Relaxed crystal structures

Tm2TeS2 (Immm), relaxed in r2SCAN+rVV10:
{"group": "Immm", "cell": {"a": 4.096, "b": 5.265, "c": 13.118}, "sites": [["Tm", "4i", 0, 0, 0.1677], ["Te", "2b", 0, 0.5, 0.5], ["S", "4j", 0.5, 0, 0.3]]}

Tm2TeS2 (Pnma), no spin, relaxed in r2SCAN+rVV10:
{"group": "Pnma", "cell": {"a": 11.144, "b": 3.841, "c": 10.717}, "sites": [["Tm", "4c", 0.9895, 0.25, 0.324], ["Tm", "4c", 0.3132, 0.25, 0.4759], ["S", "4c", 0.0428, 0.25, 0.8695], ["S", "4c", 0.8846, 0.25, 0.5577], ["Te", "4c", 0.2251, 0.25, 0.1914]]}

Ag3TeS (P21/c), relaxed in r2SCAN+rVV10:
{"group": "P2_1/c", "cell": {"a": 7.668, "b": 7.491, "c": 7.749, "beta": 93.3}, "sites": [["Ag", "4e", 0.5663, 0.4608, 0.3277], ["Ag", "4e", 0.1446, 0.9074, 0.3975], ["Ag", "4e", 0.378, 0.3034, 1.0029], ["Te", "4e", 0.0868, 0.1238, 0.1133], ["S", "4e", 0.3447, 0.6381, 0.1585]]}

TlTeS (P1), relaxed in r2SCAN+rVV10:
{"group": "P1", "cell": {"a": 4.491, "b": 6.922, "c": 6.73, "alpha": 112.08, "beta": 95.58, "gamma": 106.97}, "sites": [["Tl", "1a", 0, 0, 0], ["Tl", "1a", 0.3864, 0.6879, 0.181], ["Te", "1a", 0.3006, 0.5784, 0.6154], ["Te", "1a", 0.532, 0.243, 0.6257], ["S", "1a", 0.0441, 0.9385, 0.5555], ["S", "1a", 0.7023, 0.3389, 0.0098]]}

TlTeS (P21/c), relaxed in r2SCAN+rVV10:
{"group": "P2_1/c", "cell": {"a": 4.475, "b": 13.662, "c": 12.008, "beta": 90.56}, "sites": [["Tl", "4e", 0.6673, 0.0217, 0.2441], ["Tl", "4e", 0.4035, 0.2729, 0.1972], ["Te", "4e", -0.1018, 0.1492, -0.0718], ["Te", "4e", 1.0894, 0.3451, -0.0703], ["S", "4e", 0.1413, 0.0952, 0.0961], ["S", "4e", 0.8966, 0.397, 0.1054]]}
